Relaxed structures: Pm-3n Nb3Au(100) on Pnma Sb2Se3(100)

5 cells of Nb3Au(100) on 3 of Sb2Se3(100), with [02-1] along [001]; the film is strained by +2.9% and +0.0% in the plane and −0.7% along its normal. The learned potential PET-MAD placed the film on the substrate, for up to three pairs of terminations. DFT then relaxed up to 6 Å on each side of the interface, with the rest of the substrate held and the rest of the film rigid, and the same atoms of each slab alone.

The interface (25 Au, 75 Nb, 48 Sb and 72 Se atoms), relaxed in r2SCAN+rVV10:
220
Lattice="0 11.6356 0 -11.9745 0 0 0 0 50.4" pbc="T T F"
Se -10.981 2.22 7.302
Se -6.989 2.22 7.302
Se -2.998 2.22 7.302
Se -8.986 5.281 8.12
Se -4.995 5.281 8.12
Se -1.004 5.281 8.12
Sb -8.989 0.526 8.174
Sb -4.997 0.526 8.174
Sb -1.006 0.526 8.174
Se -10.977 10.084 9.298
Se -6.986 10.084 9.298
Se -2.994 10.084 9.298
Sb -10.982 4.043 9.364
Sb -6.991 4.043 9.364
Sb -2.999 4.043 9.364
Sb -8.986 7.879 10.281
Sb -4.995 7.879 10.281
Sb -1.004 7.879 10.281
Se -8.983 1.492 10.553
Se -4.991 1.492 10.553
Se -1 1.492 10.553
Se -10.981 6.416 11.384
Se -6.989 6.416 11.384
Se -2.998 6.416 11.384
Sb -10.982 11.212 11.627
Sb -6.99 11.212 11.627
Sb -2.999 11.212 11.627
Se -8.981 9.385 12.452
Se -4.989 9.385 12.452
Se -0.998 9.385 12.452
Se -10.977 3.567 13.406
Se -6.985 3.567 13.406
Se -2.994 3.567 13.406
Sb -8.981 5.378 14.186
Sb -4.989 5.378 14.186
Sb -0.998 5.378 14.186
Se -8.981 0.633 14.398
Se -4.989 0.633 14.398
Se -0.998 0.633 14.398
Se -10.977 7.304 15.287
Se -6.985 7.304 15.287
Se -2.994 7.304 15.287
Sb -10.977 1.996 15.568
Sb -6.985 1.996 15.568
Sb -2.994 1.996 15.568
Sb -8.981 9.64 16.287
Sb -4.989 9.64 16.287
Sb -0.998 9.64 16.287
Se -8.981 4.331 16.567
Se -4.989 4.331 16.567
Se -0.998 4.331 16.567
Se -10.977 11.002 17.457
Se -6.985 11.002 17.457
Se -2.994 11.002 17.457
Sb -10.977 6.258 17.669
Sb -6.985 6.258 17.669
Sb -2.994 6.258 17.669
Se -8.981 8.068 18.448
Se -4.989 8.068 18.448
Se -0.998 8.068 18.448
Se -10.977 2.251 19.403
Se -6.985 2.251 19.403
Se -2.994 2.251 19.403
Sb -8.981 0.44 20.182
Sb -4.989 0.44 20.182
Sb -0.998 0.44 20.182
Se -8.981 5.184 20.394
Se -4.989 5.184 20.394
Se -0.998 5.184 20.394
Se -10.977 10.149 21.284
Se -6.985 10.149 21.284
Se -2.994 10.149 21.284
Sb -10.977 3.822 21.564
Sb -6.985 3.822 21.564
Sb -2.994 3.822 21.564
Sb -8.981 7.814 22.284
Sb -4.989 7.814 22.284
Sb -0.998 7.814 22.284
Se -8.981 1.487 22.564
Se -4.989 1.487 22.564
Se -0.998 1.487 22.564
Se -10.977 6.451 23.453
Se -6.985 6.451 23.453
Se -2.994 6.451 23.453
Sb -10.977 11.196 23.666
Sb -6.985 11.196 23.666
Sb -2.994 11.196 23.666
Se -8.981 9.385 24.445
Se -4.989 9.385 24.445
Se -0.998 9.385 24.445
Se -10.954 3.423 25.291
Se -2.881 3.672 25.416
Se -7.234 3.791 25.65
Sb -8.648 6.116 26.022
Sb -0.668 5.245 26.191
Se -5.09 0.75 26.43
Se -8.921 0.46 26.507
Sb -4.911 5.876 26.494
Se -0.89 0.556 26.756
Se -6.858 7.412 27.4
Sb -10.893 2.167 27.539
Sb -6.941 2.114 27.597
Sb -2.995 2.381 27.614
Se -3.007 7.36 27.574
Se -10.431 6.427 27.827
Sb -4.141 9.686 27.823
Se -0.921 4.018 28.482
Sb -9.425 10.18 28.45
Se -4.978 4.221 28.642
Sb -1.457 10.457 28.717
Se -8.585 0.267 30.234
Sb -2.602 5.604 30.541
Se -5.648 9.88 30.539
Se -4.412 1.276 30.632
Sb -10.356 5.221 30.601
Sb -7.412 6.712 30.574
Se -0.224 1.45 30.691
Se -7.364 3.248 30.799
Se -10.517 8.839 30.767
Se -2.541 8.826 30.981
Nb -5.282 4.856 31.339
Nb -2.338 0.002 31.37
Nb -7.959 9.43 31.37
Nb -9.805 2.523 31.496
Nb -0.361 7.12 31.641
Nb -5.637 0.064 32.646
Au -3.841 2.439 32.846
Nb -4.46 9.476 32.838
Au -8.623 0.188 32.944
Nb -8.258 4.736 32.901
Nb -9.391 7.127 32.86
Nb -11.598 0.227 33.005
Nb -0.899 2.413 33.014
Au -6.232 7.101 32.98
Nb -3.259 7.109 33.021
Nb -6.713 2.47 33.115
Au -11.315 4.719 33.076
Nb -2.221 4.717 33.105
Au -1.35 9.527 33.108
Nb -10.486 9.505 33.225
Nb -2.732 0.124 34.096
Nb -9.918 2.446 34.113
Nb -5.105 4.761 34.07
Nb -7.553 9.426 34.1
Nb -0.345 7.083 34.208
Au -5.143 10.605 35.403
Nb -7.464 0.705 35.479
Au -0.34 1.269 35.532
Nb -5.113 1.845 35.483
Nb -2.734 2.998 35.462
Au -7.538 3.635 35.499
Nb -9.893 5.374 35.469
Nb -7.515 6.513 35.453
Nb -5.139 7.694 35.508
Nb -2.765 8.87 35.494
Nb -9.875 11.187 35.498
Nb -0.361 4.176 35.626
Au -2.746 5.94 35.564
Au -9.864 8.223 35.556
Nb -0.298 10.008 35.589
Nb -2.736 0.103 36.776
Nb -9.874 2.439 36.811
Nb -5.123 4.759 36.79
Nb -0.318 7.102 36.822
Nb -7.477 9.437 36.779
Nb -11.668 0.117 38.078
Au -8.695 0.115 38.079
Nb -5.727 0.112 38.075
Nb -6.879 2.444 38.078
Au -3.905 2.442 38.079
Nb -0.937 2.439 38.075
Au -11.09 4.769 38.079
Nb -8.122 4.766 38.075
Nb -2.089 4.771 38.078
Nb -9.274 7.099 38.078
Au -6.3 7.096 38.079
Nb -3.332 7.093 38.075
Nb -10.517 9.42 38.075
Nb -4.484 9.426 38.078
Au -1.511 9.424 38.079
Nb -2.716 0.111 39.42
Nb -9.901 2.438 39.42
Nb -5.111 4.765 39.42
Nb -0.322 7.092 39.42
Nb -7.506 9.419 39.42
Au -0.321 1.274 40.581
Nb -5.122 1.872 40.645
Au -7.506 3.601 40.581
Nb -0.332 4.199 40.645
Au -2.716 5.928 40.581
Nb -7.516 6.526 40.645
Au -9.901 8.255 40.581
Nb -2.727 8.853 40.645
Au -5.111 10.582 40.581
Nb -9.911 11.181 40.645
Nb -7.487 0.683 40.656
Nb -2.697 3.01 40.656
Nb -9.882 5.337 40.656
Nb -5.092 7.664 40.656
Nb -0.303 9.991 40.656
Nb -2.715 0.112 42.048
Nb -9.9 2.439 42.048
Nb -5.11 4.766 42.048
Nb -0.321 7.093 42.048
Nb -7.505 9.421 42.048
Nb -11.754 0.146 43.055
Nb -5.695 0.062 43.055
Nb -0.905 2.389 43.055
Nb -6.964 2.473 43.055
Nb -8.09 4.716 43.055
Nb -2.174 4.801 43.055
Nb -3.3 7.043 43.055
Nb -9.359 7.128 43.055
Nb -10.485 9.37 43.055
Nb -4.569 9.455 43.055
Au -8.721 0.098 43.155
Au -3.931 2.425 43.155
Au -11.116 4.753 43.155
Au -6.326 7.08 43.155
Au -1.536 9.407 43.155

The strained slab of Pm-3n Nb3Au(100) alone (25 Au and 75 Nb atoms), relaxed in r2SCAN+rVV10:
100
Lattice="0 11.6356 0 -11.9745 0 0 0 0 25.6" pbc="T T F"
Nb -2.567 0.215 7.115
Nb -9.752 2.542 7.115
Nb -4.962 4.87 7.115
Nb -0.172 7.197 7.115
Nb -7.357 9.524 7.115
Au -8.554 0.215 8.064
Au -3.764 2.542 8.064
Au -10.949 4.869 8.064
Au -6.159 7.196 8.064
Au -1.369 9.523 8.064
Nb -5.543 0.171 8.324
Nb -11.564 0.259 8.324
Nb -0.753 2.498 8.324
Nb -6.774 2.586 8.324
Nb -7.938 4.825 8.324
Nb -1.984 4.913 8.324
Nb -9.169 7.24 8.324
Nb -3.148 7.152 8.324
Nb -10.333 9.479 8.324
Nb -4.379 9.567 8.324
Nb -2.566 0.214 9.534
Nb -9.751 2.541 9.534
Nb -4.961 4.868 9.534
Nb -0.171 7.195 9.534
Nb -7.356 9.522 9.534
Nb -7.326 0.8 10.751
Nb -4.986 1.958 10.756
Nb -2.536 3.127 10.751
Nb -0.196 4.286 10.756
Nb -9.721 5.454 10.751
Nb -7.381 6.613 10.756
Nb -4.931 7.781 10.751
Nb -2.591 8.94 10.756
Nb -0.141 10.108 10.751
Nb -9.776 11.267 10.756
Au -0.17 1.378 10.871
Au -7.355 3.705 10.871
Au -2.565 6.032 10.871
Au -9.75 8.359 10.871
Au -4.96 10.687 10.871
Nb -2.564 0.215 12.15
Nb -9.749 2.542 12.15
Nb -4.959 4.87 12.15
Nb -0.17 7.197 12.15
Nb -7.354 9.524 12.15
Nb -11.52 0.22 13.383
Au -8.547 0.218 13.384
Nb -5.579 0.214 13.38
Nb -6.73 2.547 13.383
Au -3.757 2.545 13.384
Nb -0.789 2.542 13.38
Au -10.942 4.872 13.384
Nb -7.973 4.869 13.38
Nb -1.941 4.874 13.383
Nb -9.125 7.201 13.383
Au -6.152 7.199 13.384
Nb -3.184 7.196 13.38
Nb -10.368 9.523 13.38
Nb -4.335 9.528 13.383
Au -1.362 9.526 13.384
Nb -2.568 0.213 14.725
Nb -9.753 2.541 14.725
Nb -4.963 4.868 14.725
Nb -0.173 7.195 14.725
Nb -7.358 9.522 14.725
Au -0.173 1.376 15.886
Nb -4.973 1.975 15.95
Au -7.357 3.703 15.886
Nb -0.183 4.302 15.95
Au -2.568 6.03 15.886
Nb -7.368 6.629 15.95
Au -9.752 8.358 15.886
Nb -2.578 8.956 15.95
Au -4.963 10.685 15.886
Nb -9.763 11.283 15.95
Nb -7.339 0.785 15.961
Nb -2.549 3.112 15.961
Nb -9.734 5.439 15.961
Nb -4.944 7.767 15.961
Nb -0.154 10.094 15.961
Nb -2.567 0.215 17.353
Nb -9.752 2.542 17.353
Nb -4.962 4.869 17.353
Nb -0.172 7.196 17.353
Nb -7.357 9.523 17.353
Nb -11.606 0.249 18.36
Nb -5.547 0.165 18.36
Nb -0.757 2.492 18.36
Nb -6.816 2.576 18.36
Nb -7.941 4.819 18.36
Nb -2.026 4.903 18.36
Nb -3.152 7.146 18.36
Nb -9.211 7.23 18.36
Nb -10.336 9.473 18.36
Nb -4.421 9.557 18.36
Au -8.572 0.201 18.46
Au -3.783 2.528 18.46
Au -10.967 4.855 18.46
Au -6.178 7.182 18.46
Au -1.388 9.509 18.46

The interface (25 Au, 75 Nb, 48 Sb and 72 Se atoms), relaxed in r2SCAN+rVV10:
220
Lattice="0 11.6356 0 -11.9745 0 0 0 0 50.4" pbc="T T F"
Se -10.981 2.22 7.008
Se -6.989 2.22 7.008
Se -2.998 2.22 7.008
Se -8.986 5.281 7.826
Se -4.995 5.281 7.826
Se -1.004 5.281 7.826
Sb -8.989 0.526 7.881
Sb -4.997 0.526 7.881
Sb -1.006 0.526 7.881
Se -10.977 10.084 9.004
Se -6.986 10.084 9.004
Se -2.994 10.084 9.004
Sb -10.982 4.043 9.07
Sb -6.991 4.043 9.07
Sb -2.999 4.043 9.07
Sb -8.986 7.879 9.987
Sb -4.995 7.879 9.987
Sb -1.004 7.879 9.987
Se -8.983 1.492 10.259
Se -4.991 1.492 10.259
Se -1 1.492 10.259
Se -10.981 6.416 11.09
Se -6.989 6.416 11.09
Se -2.998 6.416 11.09
Sb -10.982 11.212 11.333
Sb -6.99 11.212 11.333
Sb -2.999 11.212 11.333
Se -8.981 9.385 12.158
Se -4.989 9.385 12.158
Se -0.998 9.385 12.158
Se -10.977 3.567 13.113
Se -6.985 3.567 13.113
Se -2.994 3.567 13.113
Sb -8.981 5.378 13.892
Sb -4.989 5.378 13.892
Sb -0.998 5.378 13.892
Se -8.981 0.633 14.104
Se -4.989 0.633 14.104
Se -0.998 0.633 14.104
Se -10.977 7.304 14.993
Se -6.985 7.304 14.993
Se -2.994 7.304 14.993
Sb -10.977 1.996 15.274
Sb -6.985 1.996 15.274
Sb -2.994 1.996 15.274
Sb -8.981 9.64 15.993
Sb -4.989 9.64 15.993
Sb -0.998 9.64 15.993
Se -8.981 4.331 16.274
Se -4.989 4.331 16.274
Se -0.998 4.331 16.274
Se -10.977 11.002 17.163
Se -6.985 11.002 17.163
Se -2.994 11.002 17.163
Sb -10.977 6.258 17.375
Sb -6.985 6.258 17.375
Sb -2.994 6.258 17.375
Se -8.981 8.068 18.154
Se -4.989 8.068 18.154
Se -0.998 8.068 18.154
Se -10.977 2.251 19.109
Se -6.985 2.251 19.109
Se -2.994 2.251 19.109
Sb -8.981 0.44 19.888
Sb -4.989 0.44 19.888
Sb -0.998 0.44 19.888
Se -8.981 5.184 20.1
Se -4.989 5.184 20.1
Se -0.998 5.184 20.1
Se -10.977 10.149 20.99
Se -6.985 10.149 20.99
Se -2.994 10.149 20.99
Sb -10.977 3.822 21.27
Sb -6.985 3.822 21.27
Sb -2.994 3.822 21.27
Sb -8.981 7.814 21.99
Sb -4.989 7.814 21.99
Sb -0.998 7.814 21.99
Se -8.981 1.487 22.27
Se -4.989 1.487 22.27
Se -0.998 1.487 22.27
Se -10.977 6.451 23.16
Se -6.985 6.451 23.16
Se -2.994 6.451 23.16
Sb -10.977 11.196 23.372
Sb -6.985 11.196 23.372
Sb -2.994 11.196 23.372
Se -8.981 9.385 24.151
Se -4.989 9.385 24.151
Se -0.998 9.385 24.151
Se -9.945 4.319 25.401
Se -2.909 3.786 25.556
Se -0.234 1.104 26.009
Se -6.553 3.782 26.096
Sb -0.342 5.93 26.123
Se -8.332 0.687 26.21
Se -4.409 0.505 26.29
Se -6.985 7.492 26.398
Sb -4.553 5.278 27.032
Sb -10.193 2.288 27.136
Se -10.642 7.525 27.285
Sb -8.724 5.744 27.37
Sb -4.783 9.797 27.367
Sb -2.168 2.235 27.482
Se -2.189 7.406 27.652
Sb -7.729 9.599 27.725
Sb -6.345 1.813 27.764
Se -0.373 4.191 28.25
Se -4.495 3.742 29.221
Sb -1.486 6.121 29.726
Se -7.98 3.069 29.816
Sb -0.717 11.065 29.798
Se -7.942 7.912 29.916
Se -3.462 10.259 29.855
Se -10.32 0.759 29.991
Sb -10.085 5.325 30.581
Sb -4.858 7.324 30.586
Se -11.428 8.813 30.578
Se -6.771 11.371 30.758
Se -1.908 2.171 30.859
Nb -4.774 4.572 31.778
Nb -9.545 2.431 31.892
Nb -9.541 7.957 32.044
Au -4.792 1.647 32.068
Nb -7.119 3.434 32.117
Au -0.106 3.976 32.135
Nb -0.067 6.846 32.085
Au -2.491 8.604 32.099
Nb -7.154 9.12 32.099
Nb -4.806 10.296 32.053
Au -9.437 10.958 32.09
Nb -2.455 11.516 32.109
Nb -11.85 1.059 32.161
Nb -2.611 5.753 32.173
Au -7.19 6.231 32.171
Nb -0.04 9.875 32.99
Nb -7.215 0.625 33.231
Nb -2.522 2.962 33.255
Nb -9.613 5.07 33.342
Nb -4.879 7.469 33.39
Nb -10.205 0.508 34.555
Nb -4.19 0.473 34.572
Au -1.232 0.516 34.597
Nb -11.349 2.818 34.624
Au -8.415 2.813 34.616
Nb -5.415 2.81 34.571
Nb -6.599 5.135 34.641
Nb -0.723 5.136 34.627
Au -10.811 7.446 34.567
Nb -7.844 7.509 34.632
Nb -1.786 7.488 34.568
Nb -9.067 9.762 34.567
Au -6.054 9.849 34.613
Nb -3.042 9.826 34.576
Au -3.723 5.146 34.658
Nb -0.043 9.788 35.781
Nb -7.218 0.499 35.866
Nb -2.421 2.823 35.878
Nb -9.606 5.145 35.92
Nb -4.836 7.524 35.947
Nb -0.021 1.063 37.167
Au -4.83 1.665 37.165
Nb -9.63 2.268 37.167
Nb -7.206 3.39 37.167
Au -0.04 3.992 37.165
Nb -4.84 4.596 37.167
Nb -2.416 5.717 37.167
Au -7.225 6.319 37.165
Nb -0.05 6.923 37.167
Nb -9.601 8.044 37.167
Au -2.435 8.646 37.165
Nb -7.235 9.25 37.167
Nb -4.811 10.371 37.167
Au -9.62 10.973 37.165
Nb -2.445 11.577 37.167
Nb -7.227 0.503 38.45
Nb -2.437 2.83 38.45
Nb -9.622 5.157 38.45
Nb -4.832 7.485 38.45
Nb -0.042 9.812 38.45
Au -1.236 0.502 39.721
Au -8.421 2.829 39.721
Au -3.631 5.156 39.721
Au -10.816 7.483 39.721
Au -6.026 9.81 39.721
Nb -10.237 0.505 39.781
Nb -4.216 0.5 39.781
Nb -11.4 2.827 39.781
Nb -5.447 2.832 39.781
Nb -6.611 5.154 39.781
Nb -0.657 5.159 39.781
Nb -7.842 7.487 39.781
Nb -1.821 7.481 39.781
Nb -9.005 9.808 39.781
Nb -3.052 9.814 39.781
Nb -7.228 0.497 41.04
Nb -2.438 2.824 41.04
Nb -9.623 5.151 41.04
Nb -4.833 7.479 41.04
Nb -0.043 9.806 41.04
Nb -0.063 1.053 42.244
Nb -9.595 2.273 42.245
Nb -7.248 3.38 42.244
Nb -4.805 4.6 42.245
Nb -2.458 5.707 42.244
Nb -0.015 6.928 42.245
Nb -9.643 8.034 42.244
Nb -7.2 9.255 42.245
Nb -4.853 10.361 42.244
Nb -2.41 11.582 42.245
Au -4.836 1.657 42.419
Au -0.046 3.984 42.419
Au -7.231 6.311 42.419
Au -2.441 8.639 42.419
Au -9.626 10.966 42.419
Nb -7.238 0.49 43.446
Nb -2.448 2.817 43.446
Nb -9.633 5.144 43.446
Nb -4.843 7.472 43.446
Nb -0.053 9.799 43.446

The strained slab of Pm-3n Nb3Au(100) alone (25 Au and 75 Nb atoms), relaxed in r2SCAN+rVV10:
100
Lattice="0 11.6356 0 -11.9745 0 0 0 0 25.6" pbc="T T F"
Au -4.859 1.663 7.081
Au -0.095 3.97 7.096
Au -7.25 6.315 7.114
Au -2.421 8.675 7.108
Au -9.606 10.996 7.087
Nb -0.043 1.003 7.228
Nb -7.249 3.386 7.194
Nb -2.471 5.772 7.217
Nb -0.046 6.867 7.245
Nb -9.631 8.094 7.243
Nb -7.238 9.227 7.208
Nb -2.452 11.626 7.194
Nb -9.659 2.319 7.252
Nb -4.859 4.572 7.264
Nb -4.816 10.372 7.273
Nb -7.243 0.513 8.285
Nb -2.461 2.837 8.283
Nb -9.645 5.163 8.272
Nb -4.846 7.496 8.264
Nb -0.05 9.822 8.279
Nb -10.267 0.529 9.613
Nb -4.22 0.492 9.612
Nb -11.398 2.818 9.618
Nb -5.473 2.855 9.611
Nb -6.608 5.147 9.63
Nb -0.689 5.18 9.619
Nb -7.873 7.507 9.63
Nb -1.816 7.476 9.624
Nb -9.009 9.801 9.616
Nb -3.09 9.834 9.627
Au -1.265 0.507 9.699
Au -8.425 2.843 9.702
Au -3.643 5.172 9.706
Au -10.832 7.491 9.706
Au -6.061 9.814 9.705
Nb -7.246 0.509 10.918
Nb -2.455 2.837 10.919
Nb -9.642 5.162 10.919
Nb -4.85 7.493 10.917
Nb -0.06 9.817 10.919
Nb -0.041 1.067 12.202
Au -4.849 1.669 12.2
Nb -9.649 2.273 12.203
Nb -7.225 3.394 12.202
Au -0.06 3.996 12.2
Nb -4.859 4.6 12.203
Nb -2.436 5.722 12.202
Au -7.244 6.323 12.2
Nb -0.07 6.927 12.203
Nb -9.62 8.049 12.202
Au -2.455 8.65 12.2
Nb -7.254 9.254 12.203
Nb -4.83 10.376 12.202
Au -9.639 10.978 12.2
Nb -2.464 11.581 12.203
Nb -7.246 0.508 13.486
Nb -2.457 2.835 13.486
Nb -9.641 5.162 13.486
Nb -4.852 7.489 13.486
Nb -0.062 9.816 13.486
Nb -10.256 0.509 14.817
Nb -4.235 0.504 14.816
Au -1.256 0.506 14.757
Nb -11.42 2.831 14.816
Au -8.441 2.834 14.757
Nb -5.466 2.837 14.817
Nb -6.63 5.158 14.816
Au -3.651 5.161 14.757
Nb -0.676 5.164 14.817
Au -10.835 7.488 14.757
Nb -7.861 7.491 14.817
Nb -1.84 7.485 14.816
Nb -9.025 9.812 14.816
Au -6.046 9.815 14.757
Nb -3.071 9.818 14.817
Nb -7.248 0.502 16.076
Nb -2.458 2.829 16.076
Nb -9.642 5.156 16.076
Nb -4.853 7.483 16.076
Nb -0.063 9.81 16.076
Nb -0.082 1.057 17.279
Nb -9.614 2.278 17.28
Nb -7.267 3.384 17.279
Nb -4.825 4.605 17.28
Nb -2.477 5.712 17.279
Nb -0.035 6.932 17.28
Nb -9.662 8.039 17.279
Nb -7.22 9.259 17.28
Nb -4.872 10.366 17.279
Nb -2.43 11.586 17.28
Au -4.856 1.662 17.455
Au -0.066 3.989 17.455
Au -7.25 6.316 17.455
Au -2.461 8.643 17.455
Au -9.645 10.97 17.455
Nb -7.257 0.495 18.482
Nb -2.467 2.822 18.482
Nb -9.652 5.149 18.482
Nb -4.862 7.476 18.482
Nb -0.072 9.803 18.482
